Relaxed surfaces of Fe4Ni5Zn (Pmmm)

Miller indices refer to the conventional cell with roughly a = 2.5 Å, b = 3.6 Å, c = 12.7 Å. A slab's termination, or an adsorbate's site, needn't be the most stable one. Unless it was free, the lattice is the bulk crystal's, which may come from another functional.

A (001) slab (Fe4Ni5Zn, net moment 14 μB), relaxed in RPBE with the first 5 atoms held:
10
Lattice="2.5671 0 0 0 3.5764 0 0 0 25.7026" pbc="T T F"
Zn 0 0 5.87
Ni 1.284 1.788 7.145
Fe 0 0 8.483
Ni 1.284 1.788 9.728
Fe 0 0 11.014
Ni 1.284 1.788 12.273
Fe 0 0 13.525
Ni 1.284 1.788 14.815
Fe 0 0 16.129
Ni 1.284 1.788 17.28

A (001) slab with OH added as an adsorbate (Fe16HNi20OZn4, net moment 56.4 μB), relaxed in RPBE with the first 20 atoms held:
42
Lattice="5.1342 3.5764 0 -5.1342 3.5764 0 0 0 25.7026" pbc="T T F"
Zn 0 0 5.87
Zn -2.567 3.576 5.87
Zn 0 3.576 5.87
Zn 2.567 3.576 5.87
Ni -1.284 1.788 7.145
Ni 1.284 1.788 7.145
Ni -1.284 5.365 7.145
Ni 1.284 5.365 7.145
Fe 0 0 8.483
Fe -2.567 3.576 8.483
Fe 0 3.576 8.483
Fe 2.567 3.576 8.483
Ni -1.284 1.788 9.728
Ni 1.284 1.788 9.728
Ni -1.284 5.365 9.728
Ni 1.284 5.365 9.728
Fe 0 0 11.014
Fe -2.567 3.576 11.014
Fe 0 3.576 11.014
Fe 2.567 3.576 11.014
Ni -1.282 1.788 12.271
Ni 1.282 1.788 12.271
Ni -1.285 5.365 12.277
Ni 1.285 5.365 12.277
Fe -2.568 3.576 13.526
Fe 0 3.585 13.522
Fe 2.568 3.576 13.526
Fe 0 7.144 13.524
Ni -1.285 1.789 14.804
Ni 1.285 1.789 14.804
Ni -1.295 5.364 14.839
Ni 1.295 5.364 14.839
Fe 0 0.005 16.086
Fe -2.571 3.58 16.13
Fe 0 3.573 16.078
Fe 2.571 3.58 16.13
Ni -1.28 1.795 17.256
Ni 1.28 1.795 17.256
Ni -1.286 5.367 17.386
Ni 1.286 5.367 17.386
O 0 5.408 18.862
H 0 6.277 19.3

A (001) slab with OH added as an adsorbate (Fe16HNi20OZn4, net moment 56.2 μB), relaxed in RPBE with the first 20 atoms held:
42
Lattice="5.1342 3.5764 0 -5.1342 3.5764 0 0 0 25.7026" pbc="T T F"
Ni -1.284 1.788 5.915
Ni 1.284 1.788 5.915
Ni -1.284 5.365 5.915
Ni 1.284 5.365 5.915
Fe 0 0 7.068
Fe -2.567 3.576 7.068
Fe 0 3.576 7.068
Fe 2.567 3.576 7.068
Ni -1.284 1.788 8.382
Ni 1.284 1.788 8.382
Ni -1.284 5.365 8.382
Ni 1.284 5.365 8.382
Fe 0 0 9.67
Fe -2.567 3.576 9.67
Fe 0 3.576 9.67
Fe 2.567 3.576 9.67
Ni -1.284 1.788 10.929
Ni 1.284 1.788 10.929
Ni -1.284 5.365 10.929
Ni 1.284 5.365 10.929
Fe -2.563 3.576 12.189
Fe 0.002 3.577 12.182
Fe 2.565 3.577 12.182
Fe 5.13 3.576 12.189
Ni -1.283 1.788 13.47
Ni 1.283 1.775 13.454
Ni -1.284 5.365 13.47
Ni 1.283 5.378 13.459
Fe -0.003 3.577 14.693
Fe 2.57 3.577 14.693
Fe -5.13 3.575 14.774
Fe -2.572 3.575 14.774
Ni 1.284 1.804 15.989
Ni 1.284 5.343 16.004
Ni -1.287 1.788 16.06
Ni -1.28 5.364 16.06
Zn 0.01 3.564 17.294
Zn 2.557 3.564 17.294
Zn -0.027 0.022 17.447
Zn -2.539 3.598 17.447
O -3.851 3.623 18.999
H -3.85 2.768 19.461

A (001) slab with OH added as an adsorbate (Fe16HNi20OZn4, net moment 56.4 μB), relaxed in RPBE with the first 20 atoms held:
42
Lattice="5.1342 3.5764 0 -5.1342 3.5764 0 0 0 25.7026" pbc="T T F"
Zn 0 0 5.87
Zn -2.567 3.576 5.87
Zn 0 3.576 5.87
Zn 2.567 3.576 5.87
Ni -1.284 1.788 7.145
Ni 1.284 1.788 7.145
Ni -1.284 5.365 7.145
Ni 1.284 5.365 7.145
Fe 0 0 8.483
Fe -2.567 3.576 8.483
Fe 0 3.576 8.483
Fe 2.567 3.576 8.483
Ni -1.284 1.788 9.728
Ni 1.284 1.788 9.728
Ni -1.284 5.365 9.728
Ni 1.284 5.365 9.728
Fe 0 0 11.014
Fe -2.567 3.576 11.014
Fe 0 3.576 11.014
Fe 2.567 3.576 11.014
Ni -1.294 1.78 12.316
Ni 1.286 1.778 12.259
Ni -1.294 5.373 12.315
Ni 1.287 5.375 12.258
Fe -5.079 3.575 13.496
Fe -0.082 3.578 13.465
Fe 2.548 3.576 13.48
Fe -2.558 3.577 13.683
Ni 1.217 1.931 14.762
Ni 1.22 5.222 14.763
Ni -1.286 1.321 15.099
Ni -1.286 5.827 15.098
Fe -0.963 3.574 15.745
Fe -4.134 3.576 16.079
Fe 2.011 3.575 16.304
Ni 0.259 2.072 17.105
Ni 0.259 5.078 17.103
Ni -2.343 2.225 17.291
Ni -2.342 4.924 17.292
Fe 4.051 3.574 17.38
O -2.505 3.574 18.719
H -3.424 3.573 19.044

A (001) slab with O2H added as an adsorbate (Fe16HNi20O2Zn4, net moment 56.4 μB), relaxed in RPBE with the first 20 atoms held:
43
Lattice="5.1342 3.5764 0 -5.1342 3.5764 0 0 0 25.7026" pbc="T T F"
Zn 0 0 5.87
Zn -2.567 3.576 5.87
Zn 0 3.576 5.87
Zn 2.567 3.576 5.87
Ni -1.284 1.788 7.145
Ni 1.284 1.788 7.145
Ni -1.284 5.365 7.145
Ni 1.284 5.365 7.145
Fe 0 0 8.483
Fe -2.567 3.576 8.483
Fe 0 3.576 8.483
Fe 2.567 3.576 8.483
Ni -1.284 1.788 9.728
Ni 1.284 1.788 9.728
Ni -1.284 5.365 9.728
Ni 1.284 5.365 9.728
Fe 0 0 11.014
Fe -2.567 3.576 11.014
Fe 0 3.576 11.014
Fe 2.567 3.576 11.014
Ni -1.282 1.787 12.272
Ni 1.284 1.787 12.272
Ni -1.284 5.364 12.277
Ni 1.286 5.364 12.277
Fe -2.564 3.576 13.526
Fe 0.002 3.582 13.523
Fe 2.568 3.576 13.526
Fe 0.002 7.144 13.524
Ni -1.282 1.786 14.807
Ni 1.288 1.786 14.807
Ni -1.291 5.362 14.839
Ni 1.298 5.362 14.839
Fe 0.004 0.003 16.09
Fe -2.568 3.572 16.127
Fe 0.004 3.575 16.086
Fe 2.576 3.57 16.127
Ni -1.281 1.787 17.26
Ni 1.286 1.788 17.263
Ni -1.27 5.36 17.384
Ni 1.281 5.368 17.386
O 0.004 5.526 18.829
O 0.019 4.369 19.844
H 0.138 4.906 20.652

A (001) slab with O2H added as an adsorbate (Fe16HNi20O2Zn4, net moment 56.2 μB), relaxed in RPBE with the first 20 atoms held:
43
Lattice="5.1342 3.5764 0 -5.1342 3.5764 0 0 0 25.7026" pbc="T T F"
Ni -1.284 1.788 5.915
Ni 1.284 1.788 5.915
Ni -1.284 5.365 5.915
Ni 1.284 5.365 5.915
Fe 0 0 7.068
Fe -2.567 3.576 7.068
Fe 0 3.576 7.068
Fe 2.567 3.576 7.068
Ni -1.284 1.788 8.382
Ni 1.284 1.788 8.382
Ni -1.284 5.365 8.382
Ni 1.284 5.365 8.382
Fe 0 0 9.67
Fe -2.567 3.576 9.67
Fe 0 3.576 9.67
Fe 2.567 3.576 9.67
Ni -1.284 1.788 10.929
Ni 1.284 1.788 10.929
Ni -1.284 5.365 10.929
Ni 1.284 5.365 10.929
Fe -2.564 3.576 12.189
Fe 0.001 3.576 12.182
Fe 2.566 3.576 12.182
Fe 5.131 3.576 12.189
Ni -1.283 1.788 13.47
Ni 1.284 1.777 13.458
Ni -1.284 5.364 13.47
Ni 1.284 5.375 13.455
Fe -0.003 3.575 14.697
Fe 2.57 3.575 14.697
Fe -5.129 3.576 14.769
Fe -2.572 3.576 14.769
Ni 1.284 1.802 16.005
Ni 1.284 5.344 15.996
Ni -1.286 1.789 16.06
Ni -1.282 5.366 16.06
Zn 0.011 3.576 17.303
Zn 2.556 3.576 17.303
Zn -2.538 3.573 17.432
Zn 5.106 3.573 17.432
O -3.851 3.711 19.007
O 1.284 6.058 19.875
H -3.851 2.925 20.745
